Relaxed point defects in BaSm2O4 (Pnma)

Each is one defect in a periodic cell, named by the atoms that it adds and removes. Nearby atoms may have rearranged, and its site needn't be the most stable one. Unless it was free, the lattice is the bulk crystal's, which may come from another functional.

O in place of one Sm atom (Ba12O49Sm23, charge -1), loosely relaxed in r2SCAN:
84
Lattice="10.5531 0 0 0 10.6609 0 0 0 12.364" pbc="T T T"
O 1.238 6.216 0.143
O 1.237 2.69 0.161
O 1.243 9.755 0.181
O 4.507 2.706 0.944
O 4.541 6.223 0.93
O 4.524 9.733 0.944
Sm 9.695 2.682 1.313
Sm 9.706 9.799 1.328
Sm 5.956 0.893 1.431
Sm 6.088 4.439 1.354
Sm 9.764 6.241 1.363
Sm 6.111 7.996 1.356
Ba 2.64 8.009 1.75
Ba 2.614 4.425 1.803
O 7.468 2.664 2.024
O 7.531 6.225 1.994
O 7.479 9.788 2.017
Ba 2.3 0.891 2.394
O 10.22 0.907 2.571
O 10.368 4.449 2.632
O 10.329 8.056 2.724
O 5.043 0.9 3.527
O 5.178 4.478 3.519
O 5.302 7.957 3.555
O 2.497 9.426 3.927
O 2.394 2.946 4.023
O 2.219 6.226 4.153
Ba 8.167 1.044 4.31
Ba 7.854 4.557 4.321
Ba 7.912 8.045 4.33
Sm 4.501 2.697 4.814
Sm 0.779 4.338 4.769
Sm 4.455 6.226 4.804
Sm 0.93 8.012 4.78
Sm 4.546 9.751 4.796
O 9.807 6.297 5.222
O 9.596 2.947 5.32
O 9.937 9.994 5.409
O 0.636 0.145 5.601
O 6.569 2.688 6.024
O 6.556 6.241 6.005
O 6.704 9.754 6.015
O 4.061 0.86 6.418
O 4.031 4.458 6.445
O 4.016 8 6.433
O 0.613 0.752 6.951
O 0.739 4.435 7.12
O 0.691 8.022 7.111
Sm 6.102 0.891 7.549
Sm 9.627 2.724 7.522
Sm 9.733 6.191 7.497
Sm 6.071 4.442 7.58
Sm 6.069 7.988 7.58
Sm 9.609 9.669 7.737
Ba 2.645 2.647 7.959
Ba 2.632 6.209 8.006
Ba 2.655 9.765 7.955
O 8.329 0.884 8.307
O 8.322 4.443 8.292
O 8.3 7.931 8.329
O 5.437 2.657 8.887
O 5.423 6.223 8.886
O 5.445 9.777 8.89
O 0.269 2.6 9.554
O 0.177 6.228 9.62
O 0.186 9.801 9.637
O 3.04 0.882 10.212
O 3.027 4.443 10.259
O 3.024 8.001 10.278
Ba 7.875 2.65 10.528
Ba 7.917 6.218 10.527
Ba 7.842 9.798 10.615
Sm 0.781 4.427 10.916
Sm 0.852 0.898 11.035
Sm 4.4 2.657 11.01
Sm 4.432 6.218 10.986
Sm 0.785 7.989 10.962
Sm 4.395 9.785 11.006
O 5.98 4.436 11.408
O 5.985 7.998 11.41
O 5.953 0.895 11.455
O 9.276 0.902 12.058
O 9.265 4.458 12.078
O 9.26 7.992 12.102

O in place of one Sm atom (Ba12O49Sm23, charge -3), loosely relaxed in r2SCAN:
84
Lattice="10.5531 0 0 0 10.6609 0 0 0 12.364" pbc="T T T"
O 1.248 2.684 0.19
O 1.237 6.24 0.225
O 1.243 9.791 0.181
O 4.553 2.731 0.926
O 4.565 6.228 0.889
O 4.548 9.739 0.913
Sm 9.711 2.68 1.289
Sm 6.124 4.456 1.345
Sm 6.113 8.017 1.311
Sm 9.706 9.795 1.283
Sm 6.007 0.903 1.439
Sm 9.764 6.236 1.398
Ba 2.642 4.433 1.8
Ba 2.651 8.019 1.776
O 7.486 2.673 2.036
O 7.518 6.24 2.002
O 7.476 9.785 2.003
Ba 2.305 0.891 2.318
O 10.23 0.903 2.536
O 10.358 4.423 2.659
O 10.341 8.061 2.68
O 4.94 0.907 3.447
O 5.179 4.492 3.485
O 5.192 7.955 3.473
O 2.461 9.455 3.904
O 2.404 2.971 3.964
O 2.204 6.249 4.119
Ba 7.879 4.438 4.342
Ba 7.793 7.879 4.254
Ba 8.402 0.908 4.395
Sm 4.497 2.696 4.776
Sm 0.809 4.37 4.8
Sm 4.412 6.228 4.794
Sm 0.859 8.093 4.781
Sm 4.52 9.761 4.757
O 9.815 6.218 5.221
O 9.438 9.345 5.345
O 9.669 2.926 5.358
O 0.018 10.319 5.489
O 6.557 2.7 5.971
O 6.543 6.225 5.978
O 6.553 9.756 5.964
O 4.069 0.901 6.38
O 4.049 4.477 6.397
O 4.042 7.999 6.393
O 0.801 7.99 7.144
O 0.817 4.465 7.159
Sm 6.134 0.902 7.472
Sm 9.739 6.264 7.501
Sm 6.124 8.023 7.537
Sm 9.821 2.687 7.589
Sm 6.114 4.451 7.55
Sm 9.858 9.852 7.65
O 0.814 0.981 7.787
Ba 2.711 9.824 7.932
Ba 2.728 2.689 7.98
Ba 2.658 6.249 8
O 8.344 0.9 8.202
O 8.339 4.486 8.259
O 8.338 8.002 8.284
O 5.477 2.661 8.874
O 5.454 6.234 8.856
O 5.454 9.805 8.861
O 0.179 6.241 9.66
O 10.533 2.783 9.834
O 0.023 9.719 9.803
O 3.058 0.912 10.269
O 3.047 4.455 10.3
O 3.041 8.01 10.296
Ba 7.905 2.681 10.504
Ba 7.957 6.237 10.493
Ba 7.889 9.792 10.507
Sm 0.8 0.927 10.905
Sm 4.439 2.663 11.014
Sm 0.803 4.482 11.006
Sm 4.47 6.231 10.954
Sm 0.802 8.002 11.003
Sm 4.42 9.808 10.994
O 6.017 4.462 11.392
O 6.01 8.01 11.376
O 5.971 0.9 11.459
O 9.26 0.905 12.045
O 9.243 4.512 12.138
O 9.245 7.971 12.123

O in place of one Sm atom (Ba12O49Sm23, charge -5), loosely relaxed in r2SCAN:
84
Lattice="10.5531 0 0 0 10.6609 0 0 0 12.364" pbc="T T T"
O 1.293 2.785 0.073
O 1.31 6.269 0.115
O 1.238 9.735 0.068
O 4.638 9.734 0.841
O 4.617 2.783 0.867
O 4.593 6.262 0.871
Sm 9.795 2.699 1.276
Sm 6.163 4.477 1.289
Sm 9.859 6.256 1.313
Sm 6.189 8.028 1.295
Sm 9.79 9.841 1.286
Sm 5.928 0.934 1.38
Ba 2.67 4.334 1.766
Ba 2.672 8.209 1.752
O 7.527 2.703 1.923
O 7.605 6.225 1.92
O 7.52 9.858 1.857
O 10.133 0.943 2.578
O 10.475 4.453 2.588
O 10.423 8.06 2.599
O 5.256 4.513 3.44
O 5.266 8.017 3.448
O 5.314 0.922 3.562
O 2.486 3.072 4.026
O 2.264 6.272 4.106
O 2.442 9.412 4.084
Ba 7.97 8.044 4.236
Ba 8.06 0.947 4.28
Ba 7.949 4.497 4.283
Ba 1.191 0.928 4.558
Sm 4.583 2.736 4.722
Sm 0.874 4.496 4.779
Sm 4.495 6.271 4.759
Sm 0.792 8.015 4.758
Sm 4.574 9.774 4.764
O 9.886 6.157 5.096
O 9.872 9.824 5.135
O 9.762 2.847 5.22
O 6.523 6.116 5.89
O 6.567 9.921 5.936
O 6.608 2.729 5.959
O 4.002 0.948 6.304
O 4.058 4.483 6.383
O 4.193 8.016 6.382
O 8.476 7.978 6.575
O 0.821 4.47 7.086
O 0.845 8.021 7.083
O 0.773 0.957 7.173
Sm 9.68 9.72 7.45
Sm 6.108 0.925 7.495
Sm 9.793 2.666 7.481
Sm 6.114 4.492 7.524
Sm 9.683 6.326 7.48
Sm 6.39 8.03 7.498
Ba 2.682 2.706 7.941
Ba 2.714 6.279 7.935
Ba 2.656 9.818 7.93
O 8.325 0.928 8.187
O 8.351 4.486 8.229
O 5.472 2.698 8.846
O 5.525 6.277 8.84
O 5.547 9.81 8.833
O 8.387 8.072 8.959
O 0.194 2.698 9.639
O 0.258 6.237 9.555
O 0.282 9.862 9.586
O 3.115 0.92 10.159
O 3.084 4.492 10.201
O 3.066 8.038 10.227
Ba 7.978 2.7 10.463
Ba 7.961 6.226 10.558
Ba 7.961 9.88 10.573
Sm 0.84 4.487 10.897
Sm 4.474 6.27 10.934
Sm 0.766 8.049 10.852
Sm 4.492 9.807 10.912
Sm 0.936 0.929 10.999
Sm 4.456 2.7 10.959
O 6.014 4.464 11.342
O 5.981 0.962 11.387
O 6.025 8.018 11.371
O 9.394 0.97 12.038
O 9.329 4.481 12.069
O 9.309 8.007 12.119

O in place of one Sm atom (Ba12O49Sm23, charge -2, atomic moments summing to 0.9 μB), loosely relaxed in r2SCAN:
84
Lattice="10.5531 0 0 0 10.6609 0 0 0 12.364" pbc="T T T"
O 1.234 2.687 0.174
O 1.233 6.212 0.151
O 1.236 9.759 0.179
O 4.515 2.708 0.94
O 4.537 6.221 0.908
O 4.52 9.741 0.935
Sm 9.693 2.674 1.31
Sm 6.089 4.445 1.348
Sm 6.091 8.002 1.343
Sm 9.7 9.776 1.319
Sm 5.983 0.891 1.449
Sm 9.755 6.226 1.352
Ba 2.614 4.438 1.799
Ba 2.621 8.006 1.782
O 7.466 2.669 2.02
O 7.515 6.223 1.968
O 7.469 9.776 2.012
Ba 2.306 0.896 2.361
O 10.227 0.897 2.552
O 10.352 4.435 2.633
O 10.352 8.014 2.647
O 4.971 0.9 3.493
O 5.175 4.491 3.508
O 5.186 7.964 3.51
O 2.42 9.46 3.932
O 2.405 2.972 3.992
O 2.198 6.235 4.135
Ba 7.858 4.482 4.319
Ba 7.852 7.969 4.311
Ba 8.338 0.914 4.391
Sm 4.494 2.698 4.8
Sm 0.791 4.364 4.779
Sm 4.409 6.228 4.799
Sm 0.822 8.093 4.786
Sm 4.488 9.761 4.794
O 9.796 6.234 5.216
O 9.634 2.924 5.343
O 9.592 9.514 5.339
O 0.951 0.255 5.989
O 6.568 2.703 6.01
O 6.536 6.229 5.997
O 6.553 9.756 5.997
O 4.056 0.906 6.422
O 4.024 4.464 6.441
O 4.015 7.996 6.432
O 0.756 4.464 7.135
O 0.753 7.97 7.147
O 0.761 0.946 7.213
Sm 6.107 0.895 7.508
Sm 9.645 2.776 7.549
Sm 9.735 6.235 7.486
Sm 6.076 4.454 7.563
Sm 6.078 8.007 7.554
Sm 9.686 9.694 7.58
Ba 2.687 2.698 7.996
Ba 2.633 6.23 8
Ba 2.679 9.774 7.983
O 8.359 0.89 8.198
O 8.314 4.483 8.295
O 8.323 7.998 8.285
O 5.463 2.662 8.892
O 5.443 6.231 8.884
O 5.458 9.789 8.888
O 0.234 2.632 9.598
O 0.156 6.221 9.639
O 0.194 9.789 9.644
O 3.05 0.892 10.237
O 3.036 4.443 10.275
O 3.035 8 10.288
Ba 7.883 2.649 10.525
Ba 7.924 6.224 10.512
Ba 7.885 9.793 10.534
Sm 0.78 4.432 10.937
Sm 0.841 0.891 11.019
Sm 4.418 2.652 11.02
Sm 4.441 6.221 10.974
Sm 0.782 7.999 10.95
Sm 4.418 9.79 11.013
O 5.997 4.436 11.402
O 5.995 8.007 11.401
O 5.972 0.895 11.46
O 9.268 0.895 12.046
O 9.252 4.448 12.068
O 9.253 7.994 12.081

O in place of one Sm atom (Ba12O49Sm23, charge -4, atomic moments summing to 0.9 μB), loosely relaxed in r2SCAN:
84
Lattice="10.5531 0 0 0 10.6609 0 0 0 12.364" pbc="T T T"
O 1.274 2.783 0.08
O 1.313 6.267 0.119
O 1.245 9.737 0.079
O 4.637 2.785 0.849
O 4.644 9.732 0.841
O 4.6 6.262 0.869
Sm 9.784 2.696 1.273
Sm 6.173 4.483 1.283
Sm 9.858 6.259 1.314
Sm 6.189 8.027 1.293
Sm 9.788 9.835 1.288
Sm 5.938 0.931 1.377
Ba 2.672 4.322 1.76
Ba 2.671 8.205 1.751
O 7.526 2.704 1.927
O 7.609 6.244 1.943
O 7.526 9.835 1.894
O 10.112 0.94 2.58
O 10.447 4.457 2.596
O 10.415 8.057 2.606
O 5.255 4.508 3.434
O 5.274 8.015 3.451
O 5.318 0.934 3.557
O 2.472 3.078 4.047
O 2.257 6.265 4.095
O 2.44 9.427 4.069
Ba 8.045 0.942 4.279
Ba 7.938 4.496 4.276
Ba 7.96 8.041 4.284
Ba 1.177 0.93 4.547
Sm 4.58 2.737 4.726
Sm 4.488 6.26 4.727
Sm 4.567 9.791 4.729
Sm 0.856 4.502 4.761
Sm 0.822 8.014 4.758
O 9.859 6.2 5.137
O 9.759 2.851 5.223
O 9.845 9.771 5.159
O 6.519 6.157 5.884
O 6.553 9.888 5.925
O 6.613 2.731 5.959
O 4.011 0.947 6.304
O 4.073 4.49 6.381
O 4.159 8.016 6.377
O 8.458 7.996 6.757
O 0.817 4.481 7.081
O 0.857 8.021 7.088
O 0.766 0.949 7.166
Sm 6.116 0.928 7.481
Sm 9.788 2.671 7.479
Sm 6.126 4.492 7.514
Sm 9.758 6.265 7.501
Sm 6.239 8.035 7.487
Sm 9.762 9.79 7.468
Ba 2.684 2.704 7.938
Ba 2.727 6.27 7.942
Ba 2.681 9.821 7.931
O 8.337 0.922 8.18
O 8.366 4.492 8.229
O 5.487 2.698 8.832
O 5.503 6.278 8.828
O 8.394 8.058 8.797
O 5.521 9.81 8.821
O 0.201 2.696 9.634
O 0.248 6.245 9.576
O 0.271 9.851 9.604
O 3.119 0.922 10.164
O 3.092 4.486 10.208
O 3.082 8.042 10.226
Ba 7.984 2.698 10.458
Ba 7.954 6.22 10.55
Ba 7.965 9.877 10.561
Sm 4.476 2.697 10.943
Sm 0.847 4.48 10.907
Sm 4.472 6.268 10.944
Sm 0.806 8.05 10.882
Sm 4.493 9.812 10.928
Sm 0.938 0.931 11.016
O 6.038 4.479 11.329
O 6.014 0.946 11.375
O 6.048 8.02 11.351
O 9.371 0.954 12.029
O 9.31 4.493 12.06
O 9.297 8.008 12.078

Ba in place of one O atom (Ba13O47Sm24, charge +2), loosely relaxed in r2SCAN:
84
Lattice="10.5531 0 0 0 10.6609 0 0 0 12.364" pbc="T T T"
O 1.176 2.645 0.222
O 1.177 9.792 0.223
O 1.235 6.218 0.256
Sm 6.834 0.884 0.636
O 4.76 2.451 0.933
O 4.765 9.99 0.931
O 4.576 6.218 0.963
Sm 9.75 2.712 1.448
Sm 6.113 4.421 1.399
Sm 9.726 6.218 1.419
Sm 6.114 8.016 1.401
Sm 9.751 9.723 1.449
Ba 2.42 0.887 1.602
Ba 2.648 4.434 1.863
Ba 2.65 8.001 1.86
O 7.484 6.218 2.108
O 7.487 2.557 2.159
O 7.49 9.878 2.157
O 10.453 0.887 2.696
O 10.355 4.452 2.722
O 10.351 7.983 2.725
Ba 5.269 0.898 3.029
O 5.045 4.412 3.497
O 5.041 8.026 3.491
O 2.255 2.717 3.997
O 2.254 9.718 3.995
O 2.23 6.219 4.054
Ba 7.845 4.433 4.385
Ba 7.852 8.002 4.385
Ba 8.184 0.887 4.488
Sm 1.015 0.889 4.814
Sm 0.804 4.469 4.815
Sm 4.443 6.222 4.767
Sm 0.808 7.972 4.814
Sm 4.286 2.834 5.075
Sm 4.29 9.61 5.07
O 9.893 2.658 5.228
O 9.891 9.776 5.229
O 9.798 6.215 5.253
O 6.445 2.612 5.889
O 6.478 6.22 5.945
O 6.446 9.825 5.89
O 3.912 4.497 6.484
O 3.91 7.944 6.478
O 3.851 0.889 6.586
O 0.75 0.888 7.115
O 0.722 4.459 7.128
O 0.722 7.978 7.126
Sm 9.776 2.658 7.51
Sm 9.777 9.777 7.51
Sm 6.01 0.889 7.583
Sm 6.066 4.477 7.569
Sm 9.716 6.217 7.567
Sm 6.067 7.962 7.567
O 8.309 0.888 8.125
Ba 2.615 2.677 8.147
Ba 2.605 6.219 8.088
Ba 2.618 9.761 8.142
O 8.295 4.421 8.179
O 8.295 8.015 8.179
O 5.361 2.734 8.827
O 5.359 9.705 8.825
O 5.468 6.22 8.91
O 0.124 2.678 9.688
O 0.097 6.219 9.726
O 0.124 9.759 9.688
Ba 7.958 2.77 10.331
Ba 7.959 9.669 10.329
O 2.958 0.888 10.434
O 3.027 4.444 10.41
O 3.027 7.994 10.416
Ba 7.913 6.22 10.595
O 6.077 0.888 10.94
Sm 0.717 0.888 10.952
Sm 4.467 2.667 10.983
Sm 0.775 4.457 11.042
Sm 4.444 6.219 11.031
Sm 0.775 7.98 11.041
Sm 4.466 9.771 10.981
O 6.019 4.412 11.464
O 6.018 8.028 11.464
O 9.04 0.887 12.208
O 9.236 4.424 12.2
O 9.238 8.012 12.201

Ba in place of one O atom (Ba13O47Sm24, charge +4), loosely relaxed in r2SCAN:
84
Lattice="10.5531 0 0 0 10.6609 0 0 0 12.364" pbc="T T T"
O 1.13 2.648 0.205
O 1.128 9.793 0.205
O 1.228 6.219 0.263
Sm 6.889 0.892 0.632
O 4.742 2.422 0.975
O 4.58 6.219 1.019
O 4.739 10.007 0.973
Sm 6.12 4.418 1.403
Sm 9.718 6.219 1.432
Sm 6.12 8.016 1.402
Ba 2.331 0.891 1.529
Sm 9.738 2.734 1.459
Sm 9.738 9.705 1.459
Ba 2.631 4.424 1.839
Ba 2.63 8.016 1.838
O 7.46 6.218 2.146
O 7.462 2.524 2.154
O 7.458 9.916 2.153
O 10.436 0.889 2.677
O 10.381 4.452 2.725
O 10.379 7.987 2.726
Ba 5.141 0.871 2.98
O 5.055 4.29 3.524
O 5.054 8.154 3.526
O 2.324 2.645 4.005
O 2.271 6.22 4.043
O 2.327 9.795 4.004
Ba 7.877 4.432 4.411
Ba 7.876 8.009 4.41
Ba 8.151 0.89 4.466
Sm 4.502 6.219 4.702
Sm 0.994 0.888 4.8
Sm 0.824 4.474 4.814
Sm 0.823 7.964 4.814
O 9.904 2.657 5.217
Sm 4.277 2.932 5.191
Sm 4.273 9.502 5.201
O 9.903 9.782 5.217
O 9.852 6.22 5.252
O 6.454 2.631 5.898
O 6.497 6.219 5.946
O 6.452 9.808 5.897
O 3.938 0.889 6.276
O 3.938 4.603 6.471
O 3.938 7.829 6.476
O 0.782 0.889 7.122
O 0.753 4.442 7.125
O 0.753 7.996 7.124
Sm 9.767 2.664 7.498
Sm 9.767 9.773 7.497
Sm 6.053 0.889 7.561
Sm 6.091 4.498 7.61
Sm 9.738 6.218 7.578
Sm 6.092 7.938 7.613
O 8.31 0.888 8.118
Ba 2.608 6.218 8.108
Ba 2.569 2.677 8.177
O 8.309 4.425 8.172
O 8.309 8.013 8.172
Ba 2.568 9.762 8.179
O 5.304 2.713 8.783
O 5.301 9.724 8.78
O 5.485 6.218 8.956
O 0.138 2.687 9.666
O 0.085 6.22 9.728
O 0.138 9.752 9.666
Ba 7.963 2.78 10.322
Ba 7.964 9.658 10.323
O 2.94 0.888 10.409
O 3.025 4.428 10.417
O 3.024 8.01 10.417
Ba 7.91 6.218 10.619
Sm 0.693 0.889 10.917
O 6.093 0.887 10.962
Sm 4.472 2.662 10.983
Sm 0.767 4.466 11.042
Sm 0.767 7.972 11.043
Sm 4.474 9.774 10.981
Sm 4.43 6.218 11.056
O 5.993 4.394 11.48
O 5.995 8.043 11.478
O 8.998 0.889 12.185
O 9.219 4.43 12.214
O 9.218 8.008 12.215

Ba in place of one O atom (Ba13O47Sm24, charge -2), loosely relaxed in r2SCAN:
84
Lattice="10.5531 0 0 0 10.6609 0 0 0 12.364" pbc="T T T"
O 1.103 2.693 0.164
O 1.269 6.216 0.223
O 1.095 9.746 0.163
Sm 6.824 0.887 0.636
O 4.628 2.557 0.909
O 4.608 9.867 0.913
O 4.539 6.217 1.002
Ba 2.316 0.885 1.379
Sm 9.676 2.719 1.426
Sm 6.142 4.384 1.371
Sm 9.746 6.22 1.393
Sm 6.145 8.062 1.365
Sm 9.667 9.721 1.423
Ba 2.672 4.411 1.891
Ba 2.675 8.023 1.888
O 7.517 6.218 2.071
O 7.499 2.585 2.29
O 7.491 9.868 2.304
O 10.486 0.888 2.635
O 10.391 4.448 2.715
O 10.382 7.993 2.716
Ba 4.914 0.882 2.959
O 5.115 4.435 3.498
O 5.117 8.003 3.499
O 2.287 2.71 4.056
O 2.261 6.22 4.056
O 2.28 9.729 4.055
Ba 7.891 4.439 4.37
Ba 7.887 8.002 4.361
Ba 8.054 0.891 4.466
Sm 0.958 0.889 4.751
Sm 0.854 4.449 4.824
Sm 4.477 6.22 4.79
Sm 0.853 7.992 4.824
Sm 4.466 2.728 5.068
Sm 4.467 9.712 5.07
O 9.889 2.701 5.208
O 9.841 6.219 5.249
O 9.889 9.743 5.209
O 6.512 6.22 5.975
O 6.659 2.756 6.1
O 6.67 9.686 6.113
O 3.954 4.478 6.486
O 3.952 7.955 6.484
O 3.919 0.888 6.636
O 0.716 0.885 7.089
O 0.749 4.435 7.126
O 0.743 8.004 7.124
Sm 9.708 2.673 7.483
Sm 9.696 9.762 7.483
Sm 6.071 0.888 7.583
Sm 6.078 4.475 7.591
Sm 9.745 6.218 7.563
Sm 6.079 7.961 7.59
Ba 2.621 2.676 8.088
Ba 2.657 6.221 8.072
Ba 2.617 9.762 8.089
O 8.335 0.893 8.212
O 8.321 4.493 8.247
O 8.32 7.937 8.25
O 5.374 9.726 8.85
O 5.377 2.713 8.853
O 5.391 6.217 8.935
O 0.107 2.689 9.644
O 0.106 9.748 9.643
O 0.167 6.219 9.675
Ba 7.931 2.742 10.343
Ba 7.932 9.695 10.348
O 2.99 4.429 10.365
O 2.991 8.007 10.365
O 2.897 0.886 10.488
Ba 7.871 6.217 10.545
Sm 0.63 0.887 10.886
O 6.008 0.892 10.989
Sm 4.458 2.682 10.984
Sm 0.762 4.455 11.019
Sm 0.762 7.982 11.019
Sm 4.466 9.752 10.981
Sm 4.401 6.218 11.072
O 5.968 4.487 11.433
O 5.968 7.94 11.431
O 9.038 0.896 12.224
O 9.232 4.464 12.195
O 9.232 7.969 12.195

Ba in place of one O atom (Ba13O47Sm24, charge +3, atomic moments summing to 0.7 μB), loosely relaxed in r2SCAN:
84
Lattice="10.5531 0 0 0 10.6609 0 0 0 12.364" pbc="T T T"
O 1.172 2.644 0.225
O 1.173 9.792 0.224
O 1.231 6.218 0.268
Sm 6.885 0.883 0.596
O 4.754 2.457 0.926
O 4.76 9.988 0.927
O 4.573 6.219 0.997
Sm 6.113 4.42 1.393
Sm 9.715 6.218 1.426
Sm 6.113 8.022 1.395
Sm 9.753 2.719 1.456
Sm 9.756 9.715 1.457
Ba 2.409 0.886 1.588
Ba 2.635 8.008 1.849
Ba 2.633 4.427 1.851
O 7.484 2.552 2.136
O 7.463 6.219 2.135
O 7.489 9.883 2.136
O 10.454 0.887 2.691
O 10.356 4.454 2.729
O 10.356 7.979 2.732
Ba 5.295 0.905 2.941
O 5.035 4.311 3.519
O 5.033 8.119 3.514
O 2.251 2.706 4.031
O 2.247 6.217 4.049
O 2.251 9.731 4.029
Ba 7.858 4.423 4.395
Ba 7.863 8.011 4.394
Ba 8.159 0.885 4.486
Sm 4.474 6.219 4.718
Sm 0.998 0.888 4.813
Sm 0.802 4.476 4.821
Sm 0.807 7.962 4.822
Sm 4.269 2.833 5.136
Sm 4.278 9.61 5.122
O 9.889 2.655 5.23
O 9.89 9.78 5.231
O 9.803 6.217 5.262
O 6.444 2.611 5.898
O 6.48 6.219 5.932
O 6.447 9.825 5.9
O 3.924 7.912 6.448
O 3.871 0.888 6.517
O 3.926 4.534 6.457
O 0.758 0.888 7.127
O 0.735 4.452 7.132
O 0.735 7.984 7.132
Sm 9.769 2.662 7.509
Sm 9.771 9.773 7.508
Sm 6.028 0.889 7.597
Sm 6.075 4.491 7.583
Sm 9.726 6.218 7.577
Sm 6.074 7.949 7.58
O 8.314 0.888 8.128
Ba 2.615 6.22 8.082
Ba 2.583 2.68 8.17
O 8.298 4.424 8.179
O 8.297 8.013 8.178
Ba 2.587 9.757 8.164
O 5.335 2.738 8.804
O 5.332 9.7 8.804
O 5.468 6.22 8.924
O 0.134 2.681 9.684
O 0.1 6.219 9.731
O 0.133 9.755 9.684
Ba 7.964 2.784 10.325
Ba 7.963 9.654 10.323
O 2.956 0.889 10.405
O 3.026 4.44 10.408
O 3.026 7.999 10.412
Ba 7.917 6.22 10.607
Sm 0.713 0.887 10.945
O 6.086 0.888 10.918
Sm 4.468 2.667 10.977
Sm 0.774 4.461 11.046
Sm 4.436 6.22 11.043
Sm 0.774 7.976 11.045
Sm 4.467 9.772 10.978
O 6.011 4.414 11.466
O 6.01 8.027 11.467
O 9.056 0.886 12.191
O 9.233 4.426 12.207
O 9.234 8.01 12.207

Sm in place of one O atom (Ba12O47Sm25, charge +1, atomic moments summing to 1.3 μB), loosely relaxed in r2SCAN:
84
Lattice="10.5531 0 0 0 10.6609 0 0 0 12.364" pbc="T T T"
O 1.316 2.667 0.163
O 1.243 6.218 0.235
O 1.31 9.771 0.168
O 4.528 6.219 0.98
O 4.507 2.704 1.102
O 4.508 9.73 1.098
Sm 9.755 2.671 1.303
Sm 9.755 9.767 1.304
Sm 6.008 0.887 1.37
Sm 9.75 6.219 1.381
Sm 6.124 4.463 1.453
Sm 6.127 7.973 1.454
Ba 2.551 0.887 1.85
Ba 2.596 4.47 1.879
Ba 2.597 7.968 1.88
O 7.514 2.628 1.988
O 7.513 9.809 1.989
O 7.52 6.218 2.11
O 10.373 0.889 2.644
O 10.389 4.418 2.661
O 10.386 8.019 2.662
O 5.168 0.888 3.536
O 5.139 4.441 3.547
O 5.135 7.998 3.546
Ba 7.98 0.888 4.12
O 2.241 2.658 4.142
O 2.233 6.219 4.123
O 2.241 9.779 4.141
Ba 7.912 4.453 4.359
Ba 7.913 7.985 4.359
Sm 0.802 0.89 4.812
Sm 4.462 2.679 4.813
Sm 0.802 4.446 4.785
Sm 4.474 6.22 4.842
Sm 0.802 7.994 4.784
Sm 4.46 9.759 4.816
O 9.805 2.664 5.217
O 9.797 6.218 5.205
O 9.806 9.775 5.217
O 6.629 2.701 5.905
O 6.628 9.736 5.903
O 6.572 6.22 5.999
O 4.038 4.446 6.399
O 4.041 7.991 6.401
O 4.132 0.888 6.526
O 0.692 0.891 7.083
O 0.671 4.485 7.076
O 0.669 7.956 7.075
Sm 6.469 0.885 7.182
Sm 9.709 2.684 7.535
Sm 9.676 6.219 7.53
Sm 9.712 9.753 7.535
Sm 6.082 4.459 7.578
Sm 6.084 7.976 7.578
Ba 2.452 2.84 7.943
Ba 2.452 9.596 7.947
Ba 2.638 6.218 8.038
O 8.394 0.889 8.306
O 8.307 4.432 8.251
O 8.309 8.008 8.251
O 5.489 6.219 8.911
Sm 4.35 0.888 8.979
O 5.609 2.742 8.998
O 5.623 9.701 8.998
O 0.151 2.698 9.642
O 0.142 6.22 9.646
O 0.157 9.738 9.641
O 3.02 4.545 10.323
O 3.023 7.892 10.322
Ba 7.865 2.667 10.522
Ba 7.949 6.218 10.533
Ba 7.874 9.77 10.521
Sm 0.765 0.888 10.905
Sm 0.779 4.459 10.981
Sm 4.484 6.216 11.019
Sm 0.783 7.978 10.985
Sm 4.348 2.898 11.243
Sm 4.358 9.536 11.239
O 5.66 0.889 11.36
O 6.015 4.453 11.516
O 6.02 7.979 11.514
O 9.29 0.889 12.071
O 9.274 4.452 12.139
O 9.276 7.984 12.138

Sm in place of one O atom (Ba12O47Sm25, charge +3), loosely relaxed in r2SCAN:
84
Lattice="10.5531 0 0 0 10.6609 0 0 0 12.364" pbc="T T T"
O 1.371 2.658 0.13
O 1.371 9.78 0.13
O 1.24 6.219 0.219
O 4.522 6.219 0.962
O 4.474 2.693 1.137
O 4.474 9.744 1.136
Sm 9.754 2.681 1.288
Sm 9.755 9.757 1.289
Sm 6.008 0.889 1.4
Sm 9.749 6.219 1.37
Sm 6.118 4.469 1.451
Sm 6.118 7.969 1.451
Ba 2.518 0.888 1.9
Ba 2.579 4.488 1.897
Ba 2.579 7.949 1.896
O 7.515 2.619 1.958
O 7.515 9.817 1.958
O 7.511 6.218 2.077
O 10.378 0.888 2.622
O 10.394 4.412 2.646
O 10.394 8.024 2.646
O 5.127 4.445 3.538
O 5.125 7.992 3.537
O 5.206 0.888 3.569
Ba 8.026 0.888 4.072
O 2.228 6.219 4.13
O 2.245 2.644 4.227
O 2.245 9.794 4.227
Ba 7.929 4.464 4.338
Ba 7.929 7.972 4.339
Sm 0.776 0.889 4.827
Sm 4.483 2.709 4.786
Sm 0.795 4.447 4.785
Sm 4.462 6.218 4.839
Sm 0.795 7.992 4.783
Sm 4.482 9.728 4.785
O 9.8 2.66 5.243
O 9.806 6.218 5.219
O 9.8 9.778 5.243
O 6.635 2.741 5.866
O 6.634 9.694 5.864
O 6.57 6.218 5.99
O 4.033 4.442 6.408
O 4.034 7.995 6.408
O 4.208 0.887 6.734
Sm 6.546 0.886 7.03
O 0.763 0.888 7.109
O 0.705 4.47 7.086
O 0.704 7.968 7.086
Sm 9.684 6.219 7.536
Sm 9.711 2.691 7.56
Sm 6.099 4.483 7.552
Sm 6.098 7.952 7.551
Sm 9.71 9.746 7.558
Ba 2.486 2.827 7.887
Ba 2.484 9.611 7.885
Ba 2.646 6.219 8.04
O 8.373 0.889 8.307
O 8.315 4.426 8.265
O 8.315 8.01 8.261
O 5.501 6.218 8.912
O 5.559 2.779 8.978
O 5.574 9.663 8.976
Sm 4.611 0.887 9.104
O 0.207 2.691 9.618
O 0.131 6.22 9.64
O 0.205 9.747 9.619
O 3.011 4.515 10.296
O 3.012 7.925 10.295
Ba 7.831 2.689 10.538
Ba 7.926 6.219 10.538
Ba 7.834 9.747 10.538
Sm 0.737 0.889 10.901
Sm 0.769 4.468 10.962
Sm 4.465 6.22 11
Sm 0.771 7.971 10.962
O 5.607 0.889 11.325
Sm 4.222 2.886 11.337
Sm 4.225 9.553 11.337
O 5.911 4.384 11.519
O 5.912 8.054 11.519
O 9.306 0.888 12.039
O 9.263 4.445 12.118
O 9.264 7.992 12.118
